Relaxed structures from a DFT study of interstitial H in amorphous In-Zn oxide (In:Zn = 5:1)

They can include metastable forms and reference structures, such as a clean host or a free molecule. Learned potentials proposed many of the starting structures, and made any amorphous part.

A periodic cell (HIn60O102Zn12, charge +1), relaxed in r2SCAN:
175
Lattice="13.2377 0 0 0 13.2377 0 0 0 13.2377" pbc="T T T"
In 3.176 12.769 0.045
O 11.798 1.053 0.116
O 12.043 4.299 0.095
In 3.117 5.497 0.051
O 5.104 6.36 0.133
O 0.464 9.541 0.1
O 11.371 7.288 0.328
O 9.081 1.105 0.386
In 5.715 8.305 0.356
O 5.041 11.959 0.442
H 2.401 1.905 0.583
In 13.087 6.084 0.645
O 3.678 9.05 0.821
In 7.346 13.098 0.78
O 3.229 1.49 0.908
O 6.288 1.608 1.004
In 12.988 2.65 0.993
In 8.979 7.13 1.065
In 11.662 9.356 1.055
O 9.058 11.645 1.128
Zn 0.767 11.277 1.162
O 4.297 3.96 1.273
O 7.515 4.256 1.254
In 10.608 13.106 1.358
O 1.866 6.399 1.52
In 5.759 5.372 1.846
O 12.099 11.442 1.751
O 6.282 9.527 1.914
O 1.483 3.342 1.968
O 9.497 8.986 2.014
O 2.596 11.696 2.083
O 7.196 6.934 2.294
In 4.702 10.983 2.308
In 2.912 8.031 2.494
In 7.187 2.744 2.641
O 6.723 12.017 2.568
In 3.483 2.576 2.735
O 11.852 2.713 2.738
In 8.148 10.5 2.738
O 12.723 5.808 2.758
O 9.82 6.277 2.81
O 4.428 6.667 3.098
O 12.073 9.102 3.082
O 8.065 0.958 3.248
In 10.963 4.574 3.151
O 11.042 0.165 3.367
In 1.346 4.788 3.401
O 5.344 1.896 3.647
In 5.936 8.211 3.57
O 9.058 3.588 3.691
O 6.342 4.499 3.748
O 1.572 8.869 3.793
O 4.19 9.401 3.781
In 10.225 8.446 3.913
In 11.832 11.414 3.903
O 2.227 1.342 3.994
In 8.077 5.698 3.958
In 13.208 7.59 4.04
In 2.46 12.503 4.035
In 12.966 1.472 4.056
In 6.378 0.106 4.175
O 4.612 12.144 4.218
In 9.732 1.594 4.258
O 3.29 4.086 4.278
O 9.76 10.641 4.263
O 0.248 12.751 4.478
O 7.084 9.707 4.668
O 1.299 6.23 4.827
O 0.53 3.316 4.891
In 4.636 5.648 5.029
O 6.4 6.902 5.146
O 10.963 4.909 5.207
O 9.036 7.255 5.17
Zn 5.459 2.744 5.377
O 11.694 7.996 5.437
Zn 5.585 10.887 5.44
O 11.447 2.031 5.478
In 2.789 9.321 5.493
O 2.188 11.323 5.706
In 2.334 2.663 5.756
O 9.447 0.242 5.941
O 7.223 2.081 6.011
O 6.993 12.278 6.003
O 12.01 11.065 6.051
In 7.567 8.316 6.242
In 9.1 11.396 6.162
In 12.343 3.858 6.284
O 3.579 7.168 6.272
O 5.597 4.394 6.494
In 10.567 6.455 6.463
O 4.115 1.937 6.576
O 4.611 9.885 6.739
In 0.531 12.233 6.692
O 1.085 8.493 6.818
In 1.664 6.216 6.864
O 1.367 1.075 7.141
In 7.787 3.732 7.094
O 2.452 4.288 7.136
In 12.312 9.299 7.071
O 9.034 9.544 7.113
O 12.769 5.657 7.232
In 10.732 1.228 7.27
In 7.725 0.582 7.38
O 8.839 5.484 7.392
Zn 4.81 7.991 7.526
Zn 3.232 0.748 7.84
O 11.152 7.702 8.037
O 6.67 7.801 8.041
O 12.219 0.04 8.113
O 11.873 2.911 8.089
In 4.304 3.786 8.06
O 9.12 2.302 8.167
O 1.018 10.9 8.299
O 9.122 12.298 8.274
Zn 4.567 10.792 8.484
In 1.84 8.916 8.744
In 0.232 1.781 8.873
In 7.522 6.099 8.935
O 3.525 12.419 8.899
O 6.831 4.082 8.976
O 1.338 6.799 8.992
In 9.748 8.995 9.009
In 12.472 6.415 9.144
O 3.891 8.859 9.096
O 11.498 10.123 9.094
O 3.944 2.096 9.267
O 6.892 0.804 9.369
O 4.116 5.395 9.433
In 11.152 12.14 9.509
Zn 10.569 3.18 9.654
O 5.863 11.563 9.773
Zn 4.959 0.379 9.894
O 1.213 3.583 9.902
O 9.044 7.245 10.04
Zn 7.478 2.544 10.063
In 1.771 11.765 10.091
In 7.909 12.172 10.062
O 1.397 0.638 10.229
O 11.457 4.956 10.341
In 2.263 5.513 10.384
O 8.513 10.034 10.412
Zn 4.541 7.621 10.496
O 11.984 1.945 10.636
O 6.269 6.592 10.595
O 1.287 9.546 10.628
O 12.058 7.707 10.74
Zn 5.396 4.793 10.846
O 12.828 11.87 10.835
In 2.639 2.261 10.946
In 7.441 8.28 11.013
O 9.81 12.713 10.997
O 9.205 2.824 11.085
In 12.523 9.736 11.199
In 12.96 3.793 11.46
In 10.604 6.532 11.613
O 5.539 9.07 11.636
O 4.181 0.88 11.72
O 6.469 3.377 11.675
O 3.031 7.187 11.656
O 3.158 11.139 11.7
O 3.659 3.999 11.81
In 5.311 11.145 11.75
In 13.166 0.462 11.88
Zn 10.085 1.203 11.939
O 1.058 5.401 12.18
O 7.314 11.914 12.163
In 2.371 9.138 12.396
O 1.001 2.303 12.487
O 10.888 9.959 12.456
In 8.958 10.581 12.538
In 8.306 3.798 12.705
O 9.019 5.788 12.656
In 4.973 2.519 12.978
O 7.975 8.601 12.985
O 1.159 12.684 13.169

A periodic cell (HIn60O102Zn12, charge +1), relaxed in HSE06:
175
Lattice="13.2377 0 0 0 13.2377 0 0 0 13.2377" pbc="T T T"
In 3.13 5.494 0.037
In 3.185 12.784 0.034
O 11.831 1.023 0.133
O 12.085 4.285 0.075
O 0.469 9.57 0.092
O 5.093 6.374 0.161
O 11.44 7.284 0.298
O 9.123 1.016 0.425
In 5.679 8.312 0.362
O 5.013 11.929 0.435
H 2.431 1.912 0.604
In 13.113 6.053 0.648
O 3.649 9.037 0.818
In 7.38 13.085 0.79
O 3.251 1.487 0.921
O 6.316 1.594 0.986
In 13.008 2.643 0.983
In 11.706 9.34 1.048
In 8.954 7.138 1.089
O 7.5 4.252 1.232
Zn 0.773 11.299 1.16
O 9.078 11.602 1.154
O 4.314 3.951 1.274
In 10.634 13.071 1.371
O 1.877 6.389 1.49
O 12.117 11.433 1.816
In 5.753 5.371 1.854
O 6.258 9.512 1.918
O 1.489 3.317 1.983
O 9.473 8.966 2.048
O 2.59 11.704 2.085
O 7.181 6.93 2.295
In 4.681 10.967 2.298
In 2.914 7.998 2.483
O 6.727 12.002 2.546
In 7.19 2.745 2.624
In 3.507 2.582 2.743
O 11.869 2.725 2.712
O 12.73 5.762 2.739
In 8.138 10.486 2.744
O 9.801 6.221 2.771
O 12.071 9.022 3.044
O 4.428 6.659 3.107
In 10.951 4.549 3.154
O 8.031 0.961 3.265
O 11.006 0.181 3.385
In 1.321 4.732 3.427
In 5.921 8.205 3.57
O 5.369 1.909 3.661
O 9.054 3.569 3.691
O 6.356 4.499 3.736
O 1.578 8.768 3.805
O 4.176 9.389 3.77
In 8.077 5.695 3.934
In 10.234 8.483 3.925
In 11.822 11.465 3.941
O 2.321 1.339 4.007
In 13.186 7.531 4.016
In 2.457 12.522 4.017
In 6.346 0.09 4.135
In 12.861 1.478 4.072
O 4.606 12.126 4.186
In 9.665 1.58 4.296
O 3.28 4.09 4.28
O 9.762 10.652 4.29
O 0.241 12.812 4.483
O 7.078 9.7 4.668
O 0.509 3.25 4.907
O 1.2 6.151 4.861
In 4.642 5.638 5.03
O 6.4 6.897 5.123
O 9.045 7.253 5.133
O 11.002 4.931 5.192
Zn 5.485 2.729 5.408
O 11.694 7.992 5.42
Zn 5.564 10.879 5.428
O 11.371 2.08 5.477
In 2.768 9.318 5.473
O 2.159 11.309 5.644
In 2.332 2.632 5.738
O 9.445 0.229 5.975
O 12.102 11.044 6.027
O 6.965 12.303 5.98
O 7.25 2.104 6.077
In 7.577 8.29 6.217
In 9.005 11.391 6.164
In 12.355 3.879 6.289
O 3.555 7.146 6.255
In 10.561 6.457 6.444
O 5.573 4.394 6.514
O 4.104 1.953 6.588
O 4.572 9.898 6.729
In 0.564 12.227 6.697
O 1.081 8.51 6.842
In 1.647 6.215 6.868
In 12.304 9.278 7.037
In 7.802 3.74 7.148
O 2.39 4.268 7.115
O 9.008 9.539 7.106
O 1.369 1.05 7.159
In 10.731 1.257 7.273
O 12.746 5.667 7.252
In 7.724 0.576 7.402
O 8.828 5.506 7.361
Zn 4.782 8.003 7.5
Zn 3.228 0.763 7.864
In 4.227 3.785 8.026
O 11.137 7.719 8.008
O 6.648 7.786 7.984
O 12.193 0.052 8.104
O 11.906 2.911 8.076
O 9.15 2.314 8.211
O 1.094 10.939 8.312
O 9.04 12.262 8.262
Zn 4.567 10.795 8.496
In 1.833 8.931 8.755
In 0.237 1.778 8.876
In 7.527 6.141 8.914
O 3.563 12.441 8.919
O 6.903 4.126 9.019
O 1.322 6.806 8.992
In 9.747 9.012 9
In 12.455 6.448 9.139
O 3.88 8.863 9.086
O 11.487 10.148 9.06
O 3.943 2.119 9.273
O 6.903 0.807 9.385
O 4.092 5.366 9.413
In 11.156 12.151 9.497
Zn 10.595 3.181 9.68
O 5.882 11.548 9.798
Zn 4.97 0.402 9.905
O 1.235 3.586 9.907
O 9.036 7.263 10.018
Zn 7.514 2.544 10.073
In 1.795 11.786 10.102
In 7.913 12.155 10.081
O 1.406 0.647 10.23
O 11.482 4.988 10.357
In 2.263 5.534 10.378
O 8.536 10.018 10.446
Zn 4.55 7.659 10.504
O 12.017 1.972 10.633
O 6.265 6.615 10.573
O 1.267 9.551 10.63
O 12.007 7.765 10.696
Zn 5.4 4.781 10.786
O 12.822 11.887 10.823
O 9.809 12.768 10.934
In 2.648 2.277 10.951
In 7.465 8.261 11.045
O 9.218 2.848 11.14
In 12.514 9.769 11.196
In 12.992 3.799 11.451
In 10.639 6.551 11.625
O 3.034 7.207 11.644
O 4.184 0.903 11.73
O 6.467 3.391 11.67
O 5.568 9.073 11.655
O 3.169 11.129 11.683
O 3.675 3.999 11.822
In 5.322 11.138 11.757
In 13.178 0.472 11.875
Zn 10.067 1.203 11.97
O 1.078 5.408 12.163
O 7.333 11.894 12.189
In 2.357 9.147 12.388
O 1.014 2.3 12.485
O 10.907 9.995 12.49
O 9.028 5.854 12.646
In 8.954 10.543 12.577
In 8.271 3.906 12.659
In 4.993 2.525 12.985
O 7.978 8.6 13.005
O 1.183 12.671 13.131

A periodic cell (HIn60O102Zn12, charge +1), relaxed in r2SCAN:
175
Lattice="13.2377 0 0 0 13.2377 0 0 0 13.2377" pbc="T T T"
O 12.189 4.282 0.112
O 5.088 6.256 0.061
O 0.422 9.507 0.097
In 3.17 12.86 0.071
O 9.45 1.004 0.281
O 11.256 7.305 0.266
In 5.686 8.254 0.304
O 5.025 12.004 0.405
In 3.09 5.166 0.511
In 13.038 6.177 0.485
O 12.42 0.934 0.583
O 6.807 1.803 0.697
O 3.729 9.114 0.817
In 7.611 13.14 0.812
O 3.526 1.406 1.01
In 0.115 2.752 0.968
In 9.022 7.097 1.045
Zn 0.772 11.301 1.047
O 1.806 6.688 1.084
In 11.652 9.35 1.088
O 9.161 11.633 1.18
O 4.572 3.858 1.331
O 7.676 4.36 1.344
In 10.838 13.059 1.317
O 1.827 3.792 1.769
In 5.885 5.402 1.826
O 12.183 11.417 1.806
O 6.288 9.501 1.861
O 9.495 8.963 2.032
O 2.522 11.707 2.012
In 4.688 10.961 2.2
O 7.226 6.974 2.306
In 2.888 8.035 2.397
O 6.748 12.007 2.484
In 7.271 2.786 2.642
In 3.535 2.539 2.717
O 12.776 5.86 2.662
In 8.156 10.486 2.728
O 9.847 6.272 2.829
O 12.489 3.058 2.863
O 4.385 6.61 2.987
O 8.082 0.923 3.128
In 11.021 4.583 3.131
O 12.071 9.089 3.104
O 11.125 0.254 3.356
In 5.914 8.234 3.539
O 5.444 1.914 3.583
O 9.194 3.512 3.637
In 1.1 4.544 3.569
O 4.167 9.391 3.725
O 6.419 4.514 3.779
O 1.586 8.743 3.787
O 2.161 1.366 3.893
In 10.22 8.448 3.936
In 11.861 11.402 3.935
In 8.103 5.742 3.957
In 13.19 7.52 4.001
In 2.439 12.508 3.96
In 6.375 0.079 4.088
In 12.931 1.425 4.113
O 4.593 12.138 4.095
In 9.683 1.515 4.273
O 3.255 4.008 4.35
O 9.773 10.642 4.281
O 0.27 12.735 4.517
O 7.088 9.716 4.66
O 1.156 6.085 4.896
In 4.607 5.63 4.967
O 6.334 6.935 5.114
O 0.577 3.186 5.165
O 11.067 4.947 5.2
O 9.015 7.247 5.192
Zn 5.467 2.708 5.37
O 11.687 7.932 5.421
Zn 5.53 10.898 5.374
O 11.385 2.062 5.475
In 2.782 9.316 5.452
O 2.229 11.318 5.641
In 2.423 2.521 5.785
O 9.426 0.176 5.901
O 7.275 2.077 5.931
O 6.937 12.293 5.943
O 12.09 11.023 6.028
O 3.521 7.093 6.234
In 9.007 11.329 6.169
In 7.532 8.309 6.257
In 12.296 3.834 6.399
O 4.183 1.738 6.482
O 5.504 4.369 6.456
In 10.545 6.428 6.493
O 4.602 9.879 6.682
In 0.595 12.18 6.7
O 1.093 8.549 6.799
In 1.586 6.295 6.898
In 7.824 3.703 7.04
In 12.284 9.243 7.022
O 1.426 1.015 7.15
In 10.697 1.165 7.24
O 9.031 9.479 7.158
In 7.666 0.569 7.355
O 2.427 4.231 7.354
O 8.795 5.467 7.386
O 12.821 5.559 7.412
Zn 4.739 7.981 7.462
Zn 3.29 0.713 7.856
O 11.222 7.629 8.024
O 6.575 7.735 7.999
O 12.222 0.011 8.05
O 9.105 2.285 8.112
O 11.814 2.804 8.157
H 1.902 3.978 8.16
O 9.035 12.285 8.195
In 4.527 3.905 8.252
O 1.156 11.007 8.364
Zn 4.558 10.793 8.478
In 0.226 1.691 8.831
In 1.813 9.008 8.759
O 6.739 4.032 8.853
In 7.412 6.059 8.931
O 1.362 6.892 8.982
O 3.878 8.915 9.015
O 11.547 10.143 8.954
O 3.588 12.441 8.963
In 9.878 8.898 9.071
O 3.932 2.169 9.233
O 6.827 0.811 9.343
In 12.533 6.423 9.33
In 11.146 12.114 9.44
Zn 10.366 3.195 9.581
O 4.09 5.462 9.568
O 1.138 3.523 9.722
O 5.926 11.474 9.763
Zn 4.946 0.382 9.891
O 8.953 7.18 9.965
In 7.91 12.12 10.032
Zn 7.208 2.577 10.106
O 1.368 0.659 10.235
In 1.78 11.798 10.248
O 11.235 4.924 10.257
Zn 4.551 7.737 10.415
O 8.621 10.006 10.428
In 2.251 5.707 10.557
O 6.251 6.641 10.606
O 11.663 7.9 10.627
O 1.198 9.566 10.65
O 11.767 1.902 10.806
O 12.722 11.924 10.828
O 9.767 12.744 10.84
In 2.613 2.349 10.911
O 8.967 2.83 11.031
In 7.459 8.31 10.975
In 12.812 3.798 11.329
Zn 5.184 5.131 11.348
In 12.48 9.793 11.251
O 0.395 5.785 11.542
In 10.448 6.489 11.539
O 3.066 7.36 11.585
O 5.597 9.089 11.63
O 3.25 11.026 11.633
O 4.144 0.918 11.654
Zn 10.023 1.232 11.705
O 6.24 3.49 11.696
In 5.348 11.162 11.761
In 13.146 0.506 11.911
O 3.333 4.214 11.905
O 7.374 11.924 12.194
O 0.979 2.427 12.312
In 2.357 9.151 12.399
O 8.934 5.728 12.646
O 10.927 10.146 12.558
In 8.944 10.536 12.587
In 8.133 3.74 12.72
O 1.272 12.417 12.762
O 8.017 8.557 12.963
In 5.011 2.314 13.053

A periodic cell (HIn60O102Zn12, charge +1), relaxed in HSE06:
175
Lattice="13.2377 0 0 0 13.2377 0 0 0 13.2377" pbc="T T T"
O 12.19 4.248 0.115
O 5.067 6.241 0.071
O 0.425 9.525 0.083
In 3.176 12.896 0.082
O 9.487 0.925 0.28
O 11.288 7.297 0.278
In 5.593 8.235 0.308
O 4.971 11.952 0.383
In 3.059 5.099 0.531
In 13.039 6.129 0.509
O 12.446 0.895 0.578
O 6.801 1.743 0.745
O 3.667 9.092 0.817
In 7.653 13.121 0.814
In 0.099 2.726 0.973
Zn 0.783 11.311 1.038
O 3.584 1.393 1.052
O 1.803 6.619 1.13
In 9.031 7.113 1.068
In 11.678 9.336 1.091
O 9.175 11.596 1.191
O 4.567 3.849 1.339
O 7.648 4.339 1.292
In 10.868 13.02 1.318
O 1.814 3.746 1.783
In 5.883 5.382 1.823
O 6.24 9.481 1.83
O 12.198 11.391 1.833
O 2.515 11.723 2.018
O 9.479 8.944 2.094
In 4.659 10.946 2.186
O 7.199 6.978 2.273
In 2.871 7.996 2.394
O 6.741 11.981 2.448
In 7.332 2.773 2.627
In 3.565 2.531 2.744
O 12.754 5.818 2.675
In 8.138 10.47 2.713
O 9.807 6.202 2.812
O 12.504 3.034 2.872
O 4.387 6.601 2.991
O 8.074 0.888 3.148
In 11.002 4.543 3.147
O 12.07 9.044 3.09
O 11.143 0.223 3.351
O 9.267 3.382 3.538
In 5.887 8.238 3.51
O 5.475 1.937 3.616
In 1.094 4.521 3.567
O 4.143 9.381 3.706
O 6.488 4.505 3.756
O 1.584 8.668 3.799
O 2.2 1.368 3.919
In 8.065 5.823 3.94
In 6.349 0.071 4.029
In 13.168 7.481 3.993
In 10.229 8.52 3.984
In 11.872 11.43 3.952
In 2.44 12.52 3.952
In 12.936 1.433 4.135
O 4.585 12.132 4.057
In 9.701 1.455 4.261
O 3.24 4.024 4.337
O 9.774 10.669 4.301
O 0.282 12.76 4.523
O 7.071 9.714 4.629
O 1.096 6.043 4.915
In 4.582 5.648 4.968
O 6.332 6.943 5.068
O 0.579 3.179 5.178
O 11.004 4.91 5.221
O 9.023 7.273 5.182
Zn 5.508 2.738 5.401
O 11.69 7.932 5.422
In 2.766 9.309 5.433
Zn 5.514 10.911 5.355
O 11.391 2.049 5.475
O 2.221 11.303 5.602
In 2.431 2.542 5.783
O 9.435 0.181 5.926
O 6.917 12.326 5.898
O 7.293 2.123 6.015
O 12.165 11.001 6.007
O 3.49 7.111 6.211
In 7.514 8.312 6.22
In 8.931 11.353 6.153
In 12.294 3.84 6.387
O 4.179 1.796 6.503
O 5.442 4.417 6.453
In 10.545 6.434 6.481
O 4.585 9.9 6.666
In 0.628 12.173 6.696
O 1.083 8.551 6.827
In 1.566 6.302 6.895
In 12.282 9.241 7.023
O 1.426 1.006 7.149
In 7.912 3.698 7.111
O 8.981 9.499 7.123
In 10.711 1.181 7.239
In 7.653 0.571 7.364
O 2.397 4.253 7.37
O 8.803 5.492 7.394
O 12.777 5.585 7.385
Zn 4.717 8.009 7.435
Zn 3.289 0.76 7.87
O 6.555 7.714 7.934
O 11.183 7.658 8.013
O 12.206 0.015 8.059
O 11.852 2.807 8.141
O 9.157 2.285 8.158
In 4.511 3.932 8.245
H 1.884 3.994 8.176
O 8.917 12.256 8.168
O 1.183 11.017 8.363
Zn 4.545 10.812 8.48
In 0.243 1.688 8.822
O 6.75 4.065 8.847
In 1.807 9.005 8.769
In 7.408 6.096 8.912
O 11.5 10.155 8.934
O 1.333 6.881 8.987
O 3.867 8.925 8.996
In 9.815 8.94 9.019
O 3.6 12.475 8.955
O 3.93 2.208 9.246
O 6.824 0.83 9.349
In 12.504 6.439 9.287
In 11.174 12.117 9.456
Zn 10.425 3.183 9.617
O 4.08 5.468 9.582
O 1.128 3.493 9.726
O 5.914 11.491 9.786
Zn 4.944 0.405 9.906
O 8.964 7.206 9.948
In 7.897 12.11 10.035
Zn 7.213 2.596 10.108
O 1.369 0.657 10.234
In 1.797 11.808 10.234
O 11.28 4.95 10.28
Zn 4.582 7.776 10.403
O 8.608 9.996 10.438
In 2.261 5.763 10.584
O 6.267 6.653 10.597
O 11.726 7.888 10.633
O 1.174 9.575 10.634
O 11.772 1.922 10.827
O 12.723 11.92 10.847
O 9.759 12.774 10.775
In 2.615 2.37 10.915
O 8.971 2.859 11.052
In 7.509 8.266 11.053
In 12.85 3.801 11.341
Zn 5.166 5.137 11.347
In 12.479 9.791 11.265
In 10.491 6.526 11.543
O 0.461 5.745 11.63
O 3.081 7.423 11.557
O 3.259 10.994 11.57
O 4.142 0.956 11.674
Zn 10.016 1.238 11.709
O 6.24 3.501 11.711
O 5.642 9.079 11.656
In 5.352 11.141 11.762
In 13.171 0.509 11.907
O 3.311 4.235 11.904
O 7.386 11.913 12.204
O 0.992 2.412 12.326
In 2.344 9.186 12.372
O 8.946 5.806 12.622
O 10.935 10.132 12.574
In 8.955 10.533 12.589
In 8.136 3.857 12.658
O 1.309 12.422 12.748
O 8.086 8.58 12.992
In 5.053 2.3 13.084

A periodic cell (HIn60O102Zn12, charge -1), relaxed in r2SCAN:
175
Lattice="13.2377 0 0 0 13.2377 0 0 0 13.2377" pbc="T T T"
O 0.423 9.506 0.096
In 3.187 12.872 0.055
O 9.458 1.007 0.195
O 12.048 4.241 0.169
In 5.642 8.263 0.312
In 2.821 5.075 0.353
O 11.277 7.279 0.371
O 5.004 11.958 0.395
O 12.449 0.849 0.625
In 13.02 6.108 0.635
O 6.748 1.801 0.669
O 3.682 9.098 0.828
In 7.6 13.173 0.821
O 3.554 1.403 0.981
In 0.031 2.707 1.002
In 8.959 7.092 1.099
In 11.649 9.33 1.106
Zn 0.789 11.284 1.082
O 7.599 4.384 1.238
O 9.151 11.639 1.17
O 4.425 3.911 1.258
O 1.777 6.623 1.318
In 10.813 13.052 1.295
O 1.724 3.752 1.754
In 5.781 5.399 1.775
O 12.165 11.372 1.787
O 6.246 9.51 1.858
O 9.477 8.946 2.08
O 2.518 11.725 2.056
In 4.671 10.984 2.221
O 7.158 6.97 2.297
In 2.855 8.042 2.445
O 6.733 12.004 2.495
In 7.269 2.799 2.575
In 3.495 2.534 2.678
In 8.134 10.477 2.72
O 12.696 5.843 2.76
O 12.437 3.017 2.892
O 9.745 6.276 2.921
O 4.375 6.653 3.021
O 8.067 0.901 3.067
In 10.959 4.563 3.135
O 12.041 9.069 3.142
O 11.145 0.187 3.337
O 9.277 3.337 3.375
O 5.415 1.915 3.513
In 5.868 8.23 3.527
In 1.101 4.568 3.56
O 6.339 4.508 3.659
O 1.557 8.804 3.833
O 4.147 9.423 3.752
O 2.073 1.378 3.864
In 11.852 11.367 3.938
In 10.193 8.402 3.989
In 2.451 12.536 4.016
In 6.382 0.124 4.105
In 12.983 1.41 4.127
In 7.978 5.775 4.054
In 13.193 7.537 4.071
O 4.596 12.164 4.106
In 9.718 1.468 4.201
O 3.221 4.007 4.258
O 9.761 10.626 4.289
O 0.261 12.689 4.546
O 7.064 9.706 4.62
O 1.228 6.124 4.876
In 4.553 5.602 4.953
O 6.31 6.933 5.114
O 0.557 3.233 5.157
O 10.992 4.904 5.208
Zn 5.364 2.64 5.34
O 9.011 7.263 5.352
Zn 5.514 10.911 5.358
O 11.407 1.987 5.493
H 8.383 4.652 5.515
O 11.679 7.918 5.477
In 2.789 9.3 5.498
O 2.252 11.322 5.701
In 2.401 2.642 5.846
O 9.403 0.195 5.861
O 7.138 1.976 5.87
O 6.934 12.259 5.936
O 12.06 11.016 6.068
In 8.995 11.387 6.141
O 3.541 7.148 6.229
In 7.464 8.365 6.246
O 4.067 1.527 6.289
In 12.244 3.79 6.374
O 5.47 4.311 6.387
In 10.554 6.372 6.563
O 4.682 9.849 6.702
In 0.573 12.208 6.723
O 1.089 8.49 6.846
In 7.756 3.744 6.903
In 1.648 6.166 6.907
In 12.314 9.253 7.072
O 1.325 1.064 7.186
O 2.608 4.31 7.175
O 8.901 9.58 7.165
In 7.607 0.589 7.333
In 10.619 1.176 7.273
O 12.744 5.591 7.312
Zn 4.791 7.931 7.491
Zn 3.217 0.723 7.817
O 8.967 2.278 8.002
O 9.26 5.166 7.974
O 6.653 7.601 7.988
O 12.166 0.048 8.088
O 11.156 7.706 8.067
O 11.701 2.872 8.183
In 4.446 4.007 8.225
O 9.038 12.347 8.195
O 1.077 10.946 8.349
Zn 4.562 10.785 8.468
O 6.716 4.069 8.756
In 1.829 8.933 8.783
In 0.133 1.764 8.9
O 3.551 12.429 8.913
In 7.58 6.011 9.017
O 1.325 6.802 9.009
O 3.898 8.877 9.012
In 9.741 9.019 8.998
O 11.492 10.13 9.063
O 3.914 2.181 9.152
In 12.473 6.428 9.201
O 6.81 0.829 9.347
Zn 10.137 3.699 9.258
In 11.154 12.136 9.493
O 4.117 5.564 9.593
O 5.906 11.51 9.746
Zn 4.917 0.392 9.847
O 1.078 3.58 9.862
Zn 7.242 2.625 10.015
In 7.89 12.187 10.031
O 9.059 7.295 10.054
O 1.365 0.649 10.202
In 1.782 11.782 10.202
O 11.382 4.995 10.357
Zn 4.547 7.641 10.41
O 8.536 10.059 10.424
In 2.237 5.601 10.522
O 6.348 6.608 10.617
O 1.229 9.584 10.635
O 12.049 7.734 10.79
O 11.889 1.814 10.854
In 2.603 2.315 10.875
O 9.043 2.97 10.901
O 12.738 11.893 10.858
O 9.757 12.759 10.872
In 7.474 8.303 11.044
In 12.504 9.771 11.255
In 12.819 3.751 11.438
Zn 5.23 5.151 11.402
O 3.007 7.337 11.544
O 4.147 0.908 11.619
Zn 10.068 1.335 11.611
O 6.315 3.498 11.631
In 10.549 6.583 11.612
O 5.575 9.063 11.613
O 3.264 11.016 11.586
In 5.351 11.149 11.742
In 13.198 0.469 11.946
O 3.501 4.062 11.853
O 0.928 5.385 12.17
O 7.351 11.955 12.191
O 1.022 2.35 12.396
In 2.365 9.149 12.383
O 10.879 9.991 12.518
In 8.185 3.812 12.639
O 8.971 5.81 12.63
In 8.943 10.588 12.561
O 1.305 12.361 12.775
In 4.98 2.394 12.991
O 8.009 8.614 13.012
O 5.085 6.281 13.227
